Relaxed structures: P63mc AlN(11-20) on P31c Si3N4(10-10)

3 cells of AlN(11-20) on 2 of Si3N4(10-10), with [1-100] along [0001]; the film is strained by +4.5% and +3.8% in the plane and −1.7% along its normal. The learned potential PET-MAD placed the film on the substrate, for up to three pairs of terminations. DFT then relaxed up to 6 Å on each side of the interface, with the rest of the substrate held and the rest of the film rigid, and the same atoms of each slab alone.

The strained slab of P63mc AlN(11-20) alone (72 Al and 72 N atoms), relaxed in r2SCAN+rVV10:
144
Lattice="5.6136 0 0 0 15.4883 0 0 0 30.24" pbc="T T F"
N 0.14 2.368 6.812
N 1.879 4.95 6.811
N 0.14 7.531 6.812
N 1.879 10.113 6.812
N 0.14 12.694 6.812
N 1.879 15.275 6.812
Al 0.273 0.589 6.968
Al 1.747 3.17 6.968
Al 0.273 5.751 6.968
Al 1.747 8.333 6.968
Al 0.273 10.914 6.968
Al 1.747 13.496 6.968
Al 2.9 0.475 8.206
N 2.91 2.426 8.241
Al 4.733 3.056 8.207
N 4.722 5.007 8.24
Al 2.9 5.637 8.206
N 2.91 7.588 8.241
Al 4.733 8.219 8.207
N 4.722 10.17 8.24
Al 2.9 10.8 8.206
N 2.91 12.751 8.241
Al 4.733 13.382 8.207
N 4.722 15.333 8.24
Al 0.084 0.488 9.804
N 0.091 2.443 9.792
Al 1.935 3.07 9.805
N 1.927 5.025 9.791
Al 0.084 5.651 9.804
N 0.091 7.606 9.792
Al 1.935 8.233 9.805
N 1.927 10.188 9.791
Al 0.084 10.814 9.804
N 0.091 12.769 9.792
Al 1.935 13.396 9.805
N 1.927 15.35 9.791
Al 2.888 0.49 11.306
N 2.908 2.439 11.313
Al 4.744 3.071 11.308
N 4.723 5.02 11.312
Al 2.888 5.653 11.306
N 2.908 7.602 11.313
Al 4.744 8.234 11.308
N 4.723 10.183 11.312
Al 2.888 10.815 11.306
N 2.908 12.765 11.313
Al 4.744 13.396 11.308
N 4.723 15.346 11.312
Al 0.081 0.491 12.833
N 0.096 2.442 12.836
Al 1.936 3.073 12.835
N 1.921 5.025 12.832
Al 0.081 5.654 12.833
N 0.096 7.605 12.836
Al 1.936 8.235 12.835
N 1.921 10.187 12.832
Al 0.081 10.816 12.833
N 0.096 12.768 12.836
Al 1.936 13.398 12.835
N 1.921 15.35 12.832
Al 2.888 0.491 14.357
N 2.903 2.442 14.36
Al 4.743 3.073 14.359
N 4.728 5.025 14.356
Al 2.888 5.654 14.357
N 2.903 7.605 14.36
Al 4.743 8.235 14.359
N 4.728 10.187 14.356
Al 2.888 10.816 14.357
N 2.903 12.768 14.36
Al 4.743 13.398 14.359
N 4.728 15.35 14.356
Al 0.081 0.491 15.881
N 0.096 2.442 15.884
Al 1.936 3.073 15.883
N 1.921 5.025 15.88
Al 0.081 5.654 15.881
N 0.096 7.605 15.884
Al 1.936 8.235 15.883
N 1.921 10.187 15.88
Al 0.081 10.816 15.881
N 0.096 12.768 15.884
Al 1.936 13.398 15.883
N 1.921 15.35 15.88
Al 2.888 0.491 17.404
N 2.903 2.442 17.408
Al 4.743 3.073 17.407
N 4.728 5.025 17.404
Al 2.888 5.654 17.404
N 2.903 7.605 17.408
Al 4.743 8.235 17.407
N 4.728 10.187 17.404
Al 2.888 10.816 17.404
N 2.903 12.768 17.408
Al 4.743 13.398 17.407
N 4.728 15.35 17.404
Al 0.083 0.491 18.926
N 0.099 2.44 18.93
Al 1.934 3.072 18.928
N 1.918 5.021 18.928
Al 0.083 5.654 18.926
N 0.099 7.603 18.93
Al 1.934 8.234 18.928
N 1.918 10.184 18.928
Al 0.083 10.816 18.926
N 0.099 12.766 18.93
Al 1.934 13.397 18.928
N 1.918 15.346 18.928
Al 2.889 0.487 20.429
N 2.894 2.443 20.448
Al 4.739 3.069 20.43
N 4.735 5.025 20.447
Al 2.889 5.65 20.429
N 2.894 7.605 20.448
Al 4.739 8.232 20.43
N 4.735 10.188 20.447
Al 2.889 10.813 20.429
N 2.894 12.768 20.448
Al 4.739 13.395 20.43
N 4.735 15.351 20.447
Al 0.093 0.475 22.03
N 0.101 2.425 22.002
Al 1.921 3.056 22.03
N 1.913 5.006 22
Al 0.093 5.638 22.03
N 0.101 7.588 22.002
Al 1.921 8.219 22.03
N 1.913 10.169 22
Al 0.093 10.8 22.03
N 0.101 12.751 22.002
Al 1.921 13.382 22.03
N 1.913 15.332 22
Al 3.081 0.589 23.263
Al 4.545 3.171 23.265
Al 3.081 5.752 23.263
Al 4.545 8.334 23.265
Al 3.081 10.915 23.263
Al 4.545 13.497 23.265
N 2.943 2.365 23.42
N 4.684 4.946 23.419
N 2.943 7.528 23.42
N 4.684 10.109 23.419
N 2.943 12.691 23.42
N 4.684 15.271 23.419

The interface (72 Al, 168 N and 72 Si atoms), relaxed in r2SCAN+rVV10:
312
Lattice="5.6136 0 0 0 15.4883 0 0 0 50.4" pbc="T T F"
Si 5.57 0.753 6.643
Si 5.57 8.497 6.643
N 1.598 1.053 6.785
N 1.598 8.797 6.785
N 2.188 3.832 6.92
N 2.188 11.576 6.92
N 4.275 1.631 7.116
N 0.08 6.882 7.135
N 4.275 9.376 7.116
N 0.08 14.626 7.135
Si 2.639 2.337 7.267
Si 2.639 10.081 7.267
N 2.951 6.314 7.492
N 2.951 14.058 7.492
Si 1.681 7.311 7.746
Si 1.681 15.055 7.746
Si 2.659 4.718 8.235
Si 2.659 12.462 8.235
Si 4.455 6.425 8.255
Si 4.455 14.169 8.255
Si 4.406 1.581 8.934
N 4.346 4.861 8.931
Si 4.406 9.325 8.934
N 4.346 12.605 8.931
N 2.893 2.305 9.085
N 2.893 10.049 9.085
N 0.167 2.429 9.423
N 1.585 7.73 9.415
N 4.462 7.704 9.429
N 0.167 10.174 9.423
N 4.462 15.448 9.429
N 1.585 15.474 9.415
N 1.467 4.974 9.549
N 1.467 12.718 9.549
Si 1.6 1.611 9.947
Si 5.582 4.106 9.86
Si 1.6 9.356 9.947
Si 5.582 11.85 9.86
Si 1.617 6.413 10.499
Si 1.617 14.157 10.499
Si 4.442 7.4 11.101
Si 4.442 15.145 11.101
N 0.223 6.506 11.52
N 3.018 6.502 11.497
N 0.223 14.25 11.52
N 3.018 14.246 11.497
N 5.298 3.872 11.592
N 5.298 11.616 11.592
N 1.53 1.687 11.668
N 1.53 9.431 11.668
N 4.337 1.158 11.973
N 4.337 8.902 11.973
Si 5.612 2.301 12.243
Si 5.612 10.045 12.243
Si 5.612 5.221 12.627
Si 5.612 12.966 12.627
Si 2.806 1.349 12.793
Si 2.806 9.093 12.793
Si 2.806 6.173 13.177
Si 2.806 13.917 13.177
N 1.53 5.03 13.448
N 1.53 12.774 13.448
N 2.491 0 13.828
N 4.337 5.559 13.753
N 2.491 7.744 13.828
N 4.337 13.303 13.753
N 0.218 2.664 13.93
N 0.218 10.409 13.93
N 3.025 2.628 13.951
N 3.025 10.372 13.951
Si 1.64 3.558 14.364
Si 1.64 11.303 14.364
Si 4.447 2.557 14.942
Si 4.447 10.301 14.942
Si 2.806 0.222 15.514
Si 4.447 5.501 15.486
Si 2.806 7.966 15.514
Si 4.447 13.245 15.486
N 4.337 1.028 15.758
N 4.337 8.772 15.758
N 3.025 6.324 16.043
N 3.025 14.068 16.043
N 1.644 3.872 16.064
N 4.45 3.872 16.064
N 0.218 6.324 16.085
N 1.644 11.616 16.064
N 4.45 11.616 16.064
N 0.218 14.068 16.085
N 1.53 1.028 16.369
N 1.53 8.772 16.369
Si 5.612 0.222 16.613
Si 1.64 5.501 16.642
Si 5.612 7.966 16.613
Si 1.64 13.245 16.642
Si 1.64 2.557 17.185
Si 1.64 10.301 17.185
Si 4.447 3.558 17.763
Si 4.447 11.303 17.763
N 0.218 2.628 18.176
N 3.025 2.664 18.197
N 0.218 10.372 18.176
N 3.025 10.409 18.197
N 5.298 0 18.299
N 5.298 7.744 18.299
N 1.53 5.559 18.375
N 1.53 13.303 18.375
N 4.337 5.03 18.68
N 4.337 12.774 18.68
Si 5.612 6.173 18.95
Si 5.612 13.917 18.95
Si 5.612 1.349 19.334
Si 5.612 9.093 19.334
Si 2.806 5.221 19.5
Si 2.806 12.966 19.5
Si 2.806 2.301 19.884
Si 2.806 10.045 19.884
N 1.53 1.158 20.154
N 1.53 8.902 20.154
N 4.309 9.38 20.42
N 4.363 1.72 20.493
N 2.446 11.614 20.488
N 2.519 3.874 20.583
N 0.228 14.288 20.612
N 3.012 14.289 20.591
N 0.21 6.526 20.661
N 3.039 6.474 20.705
Si 1.647 7.416 21.074
Si 1.634 15.185 21.057
Si 4.428 14.218 21.563
Si 4.461 6.392 21.728
Si 4.411 9.347 22.137
Si 4.52 1.664 22.25
Si 2.762 11.844 22.153
Si 2.853 4.075 22.3
N 4.275 12.681 22.296
N 4.382 4.879 22.602
N 0.197 10.21 22.567
N 3.002 10.194 22.638
N 4.519 15.483 22.725
N 3.06 2.424 22.825
N 1.638 7.757 22.777
N 4.399 7.762 22.838
N 1.637 15.456 22.754
N 0.243 2.465 23.019
N 1.446 12.575 23
Si 1.578 9.433 23.169
Si 5.476 11.822 23.174
N 1.66 4.878 23.283
Si 1.687 1.575 23.4
Si 0.033 4.211 23.695
Si 1.616 14.057 23.823
Si 1.583 6.481 23.964
Si 4.539 14.945 24.359
Si 4.542 7.392 24.537
N 0.107 6.269 24.705
N 4.777 11.587 24.655
N 3.039 14.215 24.716
N 1.55 9.69 24.915
N 0.326 14.201 24.954
N 1.626 1.375 25.221
N 2.855 7.077 25.247
N 5.344 3.616 25.316
N 4.255 0.754 25.528
Si 0.025 10.548 25.516
Si 5.509 1.93 25.679
N 4.61 8.923 25.706
Si 2.783 8.822 25.772
Si 2.665 15.471 25.82
Al 0.449 13.898 26.82
Al 2.127 2.299 27.013
N 0.448 11.562 27.016
Al 0.26 4.116 27.061
Al 2.281 6.082 27.095
N 2.208 4.199 27.188
N 2.102 14.68 27.205
N 0.316 2.105 27.329
Al 0.253 8.41 27.258
N 2.179 9.203 27.33
N 0.559 6.647 27.392
Al 2.15 11.081 27.375
N 5.024 14.531 28.406
Al 5.001 1.101 28.539
N 3.188 1.823 28.548
Al 3.181 13.976 28.514
N 3.254 6.756 28.646
Al 5.041 11.238 28.599
N 3.228 11.938 28.57
Al 3.233 3.763 28.735
N 4.995 4.354 28.727
N 4.998 9.303 28.69
Al 5.083 6.202 28.775
Al 3.211 8.632 28.783
Al 2.214 1.041 30.037
Al 0.38 13.959 30.026
N 0.368 1.631 30.128
Al 0.373 3.588 30.145
N 0.396 11.97 30.081
N 2.237 14.554 30.092
N 2.19 4.261 30.221
Al 2.217 6.18 30.184
Al 0.392 8.753 30.227
N 2.22 9.405 30.201
Al 2.238 11.355 30.182
N 0.417 6.848 30.283
N 3.186 1.633 31.633
Al 3.18 13.962 31.64
N 5.037 14.545 31.612
Al 5.04 1.018 31.651
Al 3.18 3.583 31.691
N 5.012 4.22 31.685
Al 5.033 6.164 31.718
N 3.215 6.832 31.686
Al 3.2 8.771 31.713
N 5.019 9.435 31.694
Al 5.044 11.379 31.662
N 3.204 11.999 31.663
Al 2.232 1.028 33.197
N 0.393 1.658 33.197
Al 0.377 3.609 33.194
N 2.217 4.238 33.194
Al 2.232 6.19 33.197
N 0.393 6.821 33.197
Al 0.377 8.772 33.194
N 2.217 9.401 33.194
Al 2.232 11.353 33.197
N 0.393 11.983 33.197
Al 0.377 13.935 33.194
N 2.217 14.564 33.194
Al 5.039 1.028 34.721
N 3.199 1.658 34.721
Al 3.184 3.609 34.718
N 5.024 4.238 34.718
Al 5.039 6.19 34.721
N 3.199 6.821 34.721
Al 3.184 8.772 34.718
N 5.024 9.401 34.718
Al 5.039 11.353 34.721
N 3.199 11.983 34.721
Al 3.184 13.935 34.718
N 5.024 14.564 34.718
Al 2.232 1.028 36.244
N 0.393 1.658 36.245
Al 0.377 3.609 36.242
N 2.217 4.238 36.242
Al 2.232 6.19 36.244
N 0.393 6.821 36.245
Al 0.377 8.772 36.242
N 2.217 9.401 36.242
Al 2.232 11.353 36.244
N 0.393 11.983 36.245
Al 0.377 13.935 36.242
N 2.217 14.564 36.242
Al 5.039 1.028 37.769
N 3.199 1.658 37.769
Al 3.184 3.609 37.766
N 5.024 4.238 37.766
Al 5.039 6.19 37.769
N 3.199 6.821 37.769
Al 3.184 8.772 37.766
N 5.024 9.401 37.766
Al 5.039 11.353 37.769
N 3.199 11.983 37.769
Al 3.184 13.935 37.766
N 5.024 14.564 37.766
Al 2.23 1.029 39.289
N 0.395 1.66 39.291
Al 0.379 3.609 39.287
N 2.214 4.242 39.289
Al 2.23 6.191 39.289
N 0.395 6.823 39.291
Al 0.379 8.772 39.287
N 2.214 9.405 39.289
Al 2.23 11.354 39.289
N 0.395 11.986 39.291
Al 0.379 13.935 39.287
N 2.214 14.568 39.289
Al 5.035 1.031 40.791
N 3.19 1.658 40.809
Al 3.186 3.613 40.79
N 5.032 4.238 40.808
Al 5.035 6.194 40.791
N 3.19 6.821 40.809
Al 3.186 8.776 40.79
N 5.032 9.401 40.808
Al 5.035 11.356 40.791
N 3.19 11.983 40.809
Al 3.186 13.938 40.79
N 5.032 14.563 40.808
Al 2.217 1.044 42.391
N 0.397 1.675 42.363
Al 0.389 3.625 42.391
N 2.209 4.257 42.361
Al 2.217 6.207 42.391
N 0.397 6.838 42.363
Al 0.389 8.788 42.391
N 2.209 9.42 42.361
Al 2.217 11.37 42.391
N 0.397 12 42.363
Al 0.389 13.951 42.391
N 2.209 14.582 42.361
Al 4.841 0.929 43.627
Al 3.377 3.511 43.624
Al 4.841 6.092 43.627
Al 3.377 8.674 43.624
Al 4.841 11.255 43.627
Al 3.377 13.837 43.624
N 3.239 1.735 43.781
N 4.98 4.317 43.78
N 3.239 6.898 43.781
N 4.98 9.48 43.78
N 3.239 12.061 43.781
N 4.98 14.643 43.78
